Relaxed structures: Pm-3m LuMg(100) on Fm-3m MgO(100)

5 cells of LuMg(100) on 8 of MgO(100), with [02-1] along [001]; the film is strained by +0.9% and +0.9% in the plane and −0.8% along its normal. The learned potential PET-MAD placed the film on the substrate, for up to three pairs of terminations. DFT then relaxed up to 6 Å on each side of the interface, with the rest of the substrate held and the rest of the film rigid, and the same atoms of each slab alone.

The interface (20 Lu, 92 Mg and 72 O atoms), relaxed in r2SCAN+rVV10:
184
Lattice="5.9181 5.9181 0 -5.9181 5.9181 0 0 0 46.08" pbc="T T F"
O 1.477 1.479 7.009
Mg -0.003 2.959 7.025
Mg 2.956 2.959 7.025
O -1.482 4.438 7.009
O 1.477 4.438 7.009
O 4.436 4.438 7.009
Mg -2.962 5.918 7.025
Mg -0.003 5.918 7.025
Mg 2.956 5.918 7.025
Mg 5.915 5.918 7.025
O -1.482 7.397 7.009
O 1.477 7.398 7.009
O 4.436 7.397 7.009
Mg -0.003 8.877 7.025
Mg 2.956 8.877 7.025
O 1.477 10.357 7.009
Mg 1.477 1.479 9.113
O -0.003 2.958 9.132
O 2.956 2.959 9.132
Mg -1.482 4.439 9.113
Mg 1.477 4.439 9.113
Mg 4.436 4.439 9.113
O -2.962 5.918 9.132
O -0.003 5.918 9.132
O 2.956 5.918 9.132
O 5.915 5.918 9.132
Mg -1.482 7.397 9.113
Mg 1.477 7.397 9.113
Mg 4.436 7.397 9.113
O -0.003 8.877 9.132
O 2.956 8.877 9.132
Mg 1.477 10.357 9.113
O 1.478 1.479 11.225
Mg -0.002 2.959 11.208
Mg 2.957 2.959 11.208
O -1.481 4.438 11.225
O 1.478 4.438 11.225
O 4.437 4.438 11.225
Mg -2.961 5.918 11.208
Mg -0.002 5.918 11.208
Mg 2.957 5.918 11.208
Mg 5.916 5.918 11.208
O -1.481 7.397 11.225
O 1.478 7.397 11.225
O 4.437 7.397 11.225
Mg -0.002 8.877 11.208
Mg 2.957 8.877 11.208
O 1.478 10.356 11.225
O 0 0 13.308
Mg -1.48 1.48 13.308
Mg 1.48 1.48 13.308
O -2.959 2.959 13.308
O 0 2.959 13.308
O 2.959 2.959 13.308
Mg -4.439 4.439 13.308
Mg -1.48 4.439 13.308
Mg 1.479 4.439 13.308
Mg 4.439 4.439 13.308
O -2.959 5.918 13.308
O 0 5.918 13.308
O 2.959 5.918 13.308
Mg -1.48 7.398 13.308
Mg 1.479 7.398 13.308
O 0 8.877 13.308
Mg 0 0 15.4
O -1.48 1.48 15.4
O 1.48 1.48 15.4
Mg -2.959 2.959 15.4
Mg 0 2.959 15.4
Mg 2.959 2.959 15.4
O -4.439 4.439 15.4
O -1.48 4.439 15.4
O 1.479 4.439 15.4
O 4.439 4.439 15.4
Mg -2.959 5.918 15.4
Mg 0 5.918 15.4
Mg 2.959 5.918 15.4
O -1.48 7.398 15.4
O 1.479 7.398 15.4
Mg 0 8.877 15.4
O 0 0 17.493
Mg -1.48 1.48 17.493
Mg 1.48 1.48 17.493
O -2.959 2.959 17.493
O 0 2.959 17.493
O 2.959 2.959 17.493
Mg -4.439 4.439 17.493
Mg -1.48 4.439 17.493
Mg 1.479 4.439 17.493
Mg 4.439 4.439 17.493
O -2.959 5.918 17.493
O 0 5.918 17.493
O 2.959 5.918 17.493
Mg -1.48 7.398 17.493
Mg 1.479 7.398 17.493
O 0 8.877 17.493
O -1.475 1.484 19.585
Mg -2.965 2.971 19.592
Mg 0 2.954 19.584
O -4.439 4.447 19.611
O -1.488 4.44 19.595
O 1.482 4.429 19.578
Mg -5.91 5.917 19.601
Mg -2.96 5.915 19.601
Mg -0.013 5.915 19.585
Mg 2.965 5.92 19.57
O -4.428 7.39 19.612
O -1.482 7.392 19.605
O 1.467 7.407 19.587
Mg -2.947 8.866 19.594
Mg -0.007 8.888 19.596
O -1.474 10.355 19.593
Mg 1.485 4.429 21.632
O 2.968 5.918 21.609
Mg 1.46 7.416 21.643
Mg -1.477 1.491 21.67
O -2.972 2.996 21.697
O 0.004 2.954 21.673
Mg -1.5 4.428 21.696
Mg 4.446 4.46 21.695
O -5.897 5.919 21.737
O -0.038 5.894 21.673
Mg -4.424 7.377 21.722
Mg -1.468 7.373 21.733
O -2.925 8.843 21.714
O -0.028 8.906 21.73
Mg -4.439 4.457 21.758
O -2.95 5.912 21.802
O 1.508 4.435 23.617
Mg 2.883 6.001 23.635
O 1.451 7.375 23.634
O -1.501 1.501 23.681
Mg 0.03 2.959 23.739
Mg 2.945 2.993 23.785
Mg 0.119 5.843 23.773
Mg 0.041 8.869 23.832
Mg -0.053 0.105 23.94
O 4.334 4.541 23.905
Mg 2.897 8.758 23.87
O 1.503 1.533 23.962
O -1.459 4.346 24.049
Mg -2.942 5.885 24.015
O -1.369 7.322 23.956
O 1.445 10.368 23.963
Lu 3.945 4.659 26.078
Lu -0.95 7.344 26.211
Lu 1.685 1.886 26.333
Lu -1.451 3.892 26.272
Lu 1.188 10.293 26.389
Mg 2.256 7.671 27.665
Mg 1.032 4.705 27.872
Mg -0.539 0.793 28.017
Mg -2.706 5.842 28.309
Mg -1.62 9.133 28.572
Lu -1.53 3.316 29.85
Lu 1.805 2.155 29.936
Lu 0.902 10.354 29.913
Lu -0.219 6.803 29.961
Lu 3.196 5.692 30.063
Mg -0.35 0.931 31.752
Mg 0.833 4.482 31.752
Mg -2.718 5.666 31.752
Mg 2.017 8.033 31.752
Mg -1.534 9.217 31.752
Lu 2.017 2.115 33.593
Lu -1.534 3.299 33.593
Lu 3.201 5.666 33.593
Lu -0.35 6.849 33.593
Lu 0.833 10.4 33.593
Mg -0.35 0.928 35.391
Mg 0.834 4.479 35.391
Mg -2.717 5.663 35.391
Mg 2.017 8.03 35.391
Mg -1.534 9.214 35.391
Lu 2.018 2.112 37.225
Lu -1.533 3.296 37.225
Lu 3.201 5.663 37.225
Lu -0.35 6.847 37.225
Lu 0.834 10.398 37.225
Mg -0.352 0.925 39.102
Mg 0.832 4.476 39.102
Mg -2.719 5.659 39.102
Mg 2.016 8.027 39.102
Mg -1.535 9.21 39.102

The strained slab of Pm-3m LuMg(100) alone (20 Lu and 20 Mg atoms), relaxed in r2SCAN+rVV10:
40
Lattice="5.9181 5.9181 0 -5.9181 5.9181 0 0 0 25.92" pbc="T T F"
Lu 2.041 2.129 6.688
Lu -1.51 3.313 6.688
Lu 3.225 5.68 6.688
Lu -0.326 6.864 6.688
Lu 0.858 10.415 6.688
Mg -0.326 0.946 8.412
Mg 0.858 4.497 8.412
Mg -2.693 5.68 8.412
Mg 2.041 8.047 8.412
Mg -1.51 9.231 8.412
Lu 2.041 2.129 10.209
Lu -1.51 3.313 10.209
Lu 3.225 5.68 10.209
Lu -0.326 6.864 10.209
Lu 0.858 10.415 10.209
Mg -0.327 0.946 11.996
Mg 0.857 4.497 11.996
Mg -2.694 5.68 11.996
Mg 2.041 8.047 11.996
Mg -1.51 9.231 11.996
Lu 2.041 2.129 13.836
Lu -1.51 3.313 13.836
Lu 3.224 5.68 13.836
Lu -0.327 6.864 13.836
Lu 0.857 10.415 13.836
Mg -0.326 0.943 15.635
Mg 0.857 4.494 15.635
Mg -2.693 5.677 15.635
Mg 2.041 8.044 15.635
Mg -1.51 9.228 15.635
Lu 2.041 2.127 17.468
Lu -1.509 3.31 17.468
Lu 3.225 5.678 17.468
Lu -0.326 6.861 17.468
Lu 0.858 10.412 17.468
Mg -0.328 0.939 19.345
Mg 0.856 4.49 19.345
Mg -2.695 5.674 19.345
Mg 2.039 8.041 19.345
Mg -1.511 9.225 19.345

The interface (20 Lu, 92 Mg and 72 O atoms), relaxed in r2SCAN+rVV10:
184
Lattice="5.9181 5.9181 0 -5.9181 5.9181 0 0 0 46.08" pbc="T T F"
O 1.477 1.479 7.037
O -1.482 4.438 7.037
O 1.477 4.438 7.037
O 4.436 4.438 7.037
O -1.482 7.397 7.037
O 1.477 7.398 7.037
O 4.436 7.397 7.037
O 1.477 10.357 7.037
Mg -0.003 2.959 7.053
Mg 2.956 2.959 7.053
Mg -2.962 5.918 7.053
Mg -0.003 5.918 7.053
Mg 2.956 5.918 7.053
Mg 5.915 5.918 7.053
Mg -0.003 8.877 7.053
Mg 2.956 8.877 7.053
Mg 1.477 1.479 9.141
Mg -1.482 4.439 9.141
Mg 1.477 4.439 9.141
Mg 4.436 4.439 9.141
Mg -1.482 7.397 9.141
Mg 1.477 7.397 9.141
Mg 4.436 7.397 9.141
Mg 1.477 10.357 9.141
O -0.003 2.958 9.16
O 2.956 2.959 9.16
O -2.962 5.918 9.16
O -0.003 5.918 9.16
O 2.956 5.918 9.16
O 5.915 5.918 9.16
O -0.003 8.877 9.16
O 2.956 8.877 9.16
Mg -0.002 2.959 11.236
Mg 2.957 2.959 11.236
Mg -2.961 5.918 11.236
Mg -0.002 5.918 11.236
Mg 2.957 5.918 11.236
Mg 5.916 5.918 11.236
Mg -0.002 8.877 11.236
Mg 2.957 8.877 11.236
O 1.478 1.479 11.253
O -1.481 4.438 11.253
O 1.478 4.438 11.253
O 4.437 4.438 11.253
O -1.481 7.397 11.253
O 1.478 7.397 11.253
O 4.437 7.397 11.253
O 1.478 10.356 11.253
O 0 0 13.336
Mg -1.48 1.48 13.336
Mg 1.48 1.48 13.336
O -2.959 2.959 13.336
O 0 2.959 13.336
O 2.959 2.959 13.336
Mg -4.439 4.439 13.336
Mg -1.48 4.439 13.336
Mg 1.479 4.439 13.336
Mg 4.439 4.439 13.336
O -2.959 5.918 13.336
O 0 5.918 13.336
O 2.959 5.918 13.336
Mg -1.48 7.398 13.336
Mg 1.479 7.398 13.336
O 0 8.877 13.336
Mg 0 0 15.428
O -1.48 1.48 15.428
O 1.48 1.48 15.428
Mg -2.959 2.959 15.428
Mg 0 2.959 15.428
Mg 2.959 2.959 15.428
O -4.439 4.439 15.428
O -1.48 4.439 15.428
O 1.479 4.439 15.428
O 4.439 4.439 15.428
Mg -2.959 5.918 15.428
Mg 0 5.918 15.428
Mg 2.959 5.918 15.428
O -1.48 7.398 15.428
O 1.479 7.398 15.428
Mg 0 8.877 15.428
O 0 0 17.52
Mg -1.48 1.48 17.52
Mg 1.48 1.48 17.52
O -2.959 2.959 17.52
O 0 2.959 17.52
O 2.959 2.959 17.52
Mg -4.439 4.439 17.52
Mg -1.48 4.439 17.52
Mg 1.479 4.439 17.52
Mg 4.439 4.439 17.52
O -2.959 5.918 17.52
O 0 5.918 17.52
O 2.959 5.918 17.52
Mg -1.48 7.398 17.52
Mg 1.479 7.398 17.52
O 0 8.877 17.52
Mg 0 2.959 19.604
O -1.487 4.441 19.613
O 1.482 4.445 19.613
Mg -2.959 5.918 19.621
Mg -0.005 5.928 19.623
Mg 2.959 5.918 19.621
O -4.432 7.395 19.613
O -1.477 7.405 19.629
O 1.471 7.401 19.629
O 4.436 7.391 19.613
Mg -2.95 8.882 19.623
Mg -0.001 8.877 19.63
Mg 2.949 8.873 19.623
O 1.476 10.349 19.629
O -1.472 10.354 19.629
Mg 0.004 11.827 19.623
O -0.001 2.959 21.646
Mg -1.492 4.439 21.695
Mg 1.479 4.45 21.695
O -2.96 5.918 21.72
O 2.958 5.918 21.719
O -0.016 5.95 21.728
Mg -4.428 7.397 21.695
Mg 4.438 7.386 21.695
O -2.928 8.893 21.728
O 2.926 8.861 21.728
O 0.015 11.804 21.727
Mg -1.484 7.414 21.752
Mg 1.463 7.394 21.752
O -0.001 8.877 21.818
Mg 1.482 10.341 21.752
Mg -1.464 10.36 21.752
O -1.464 1.476 23.725
O 1.481 1.496 23.725
Mg -0.001 2.959 23.686
O -1.483 4.421 23.725
O 1.462 4.441 23.725
Mg 0.043 0.089 23.842
Mg -2.871 2.915 23.842
Mg 2.869 3.003 23.842
Mg -0.045 5.829 23.842
Mg -2.96 5.918 23.817
Mg 2.958 5.918 23.817
O -4.371 4.41 23.997
O 4.466 4.507 23.997
O 1.45 7.329 23.998
O -1.549 7.426 23.998
Mg -0.001 8.878 24.001
Mg -3.942 4.304 26.244
Mg 4.572 4.936 26.243
Mg 1.344 6.902 26.242
Mg -1.975 7.531 26.241
Mg -0.007 2.965 26.644
Lu 2.361 4.193 28.327
Lu -1.237 5.325 28.33
Lu -4.687 6.517 28.326
Lu 3.553 7.643 28.327
Lu -0.002 8.878 28.394
Mg -0.003 2.96 30.115
Mg -3.559 4.133 30.153
Mg 4.742 5.322 30.154
Mg 1.171 6.516 30.154
Mg -2.365 7.705 30.154
Lu 2.364 4.144 31.923
Lu -1.187 5.327 31.923
Lu -4.737 6.511 31.923
Lu 3.548 7.694 31.923
Lu -0.003 8.878 31.923
Mg -0.003 2.96 33.763
Mg -3.554 4.144 33.763
Mg 4.732 5.327 33.763
Mg 1.181 6.511 33.763
Mg -2.37 7.694 33.763
Lu 2.363 4.144 35.574
Lu -1.188 5.328 35.574
Lu -4.739 6.511 35.574
Lu 3.546 7.695 35.574
Lu -0.005 8.879 35.574
Mg 0 2.961 37.382
Mg -3.551 4.145 37.382
Mg 4.734 5.329 37.382
Mg 1.183 6.512 37.382
Mg -2.367 7.696 37.382
Lu 2.369 4.143 39.185
Lu -1.182 5.326 39.185
Lu -4.732 6.51 39.185
Lu 3.553 7.693 39.185
Lu 0.002 8.877 39.185

The strained slab of Pm-3m LuMg(100) alone (20 Lu and 20 Mg atoms), relaxed in r2SCAN+rVV10:
40
Lattice="5.9181 5.9181 0 -5.9181 5.9181 0 0 0 25.92" pbc="T T F"
Mg 0.008 2.964 6.528
Mg -3.543 4.148 6.528
Mg 4.742 5.332 6.528
Mg 1.191 6.515 6.528
Mg -2.36 7.699 6.528
Lu 2.375 4.148 8.491
Lu -1.176 5.332 8.491
Lu -4.727 6.515 8.491
Lu 3.559 7.699 8.491
Lu 0.008 8.883 8.491
Mg 0.007 2.965 10.302
Mg -3.543 4.148 10.302
Mg 4.742 5.332 10.302
Mg 1.191 6.515 10.302
Mg -2.36 7.699 10.302
Lu 2.375 4.149 12.084
Lu -1.176 5.332 12.084
Lu -4.727 6.516 12.084
Lu 3.559 7.699 12.084
Lu 0.008 8.883 12.084
Mg 0.008 2.965 13.925
Mg -3.543 4.149 13.925
Mg 4.742 5.332 13.925
Mg 1.191 6.516 13.925
Mg -2.36 7.699 13.925
Lu 2.373 4.149 15.735
Lu -1.178 5.333 15.735
Lu -4.728 6.516 15.735
Lu 3.557 7.7 15.735
Lu 0.006 8.884 15.735
Mg 0.01 2.966 17.543
Mg -3.54 4.15 17.543
Mg 4.745 5.333 17.543
Mg 1.194 6.517 17.543
Mg -2.357 7.701 17.543
Lu 2.38 4.147 19.346
Lu -1.171 5.331 19.346
Lu -4.722 6.515 19.346
Lu 3.564 7.698 19.346
Lu 0.013 8.882 19.346
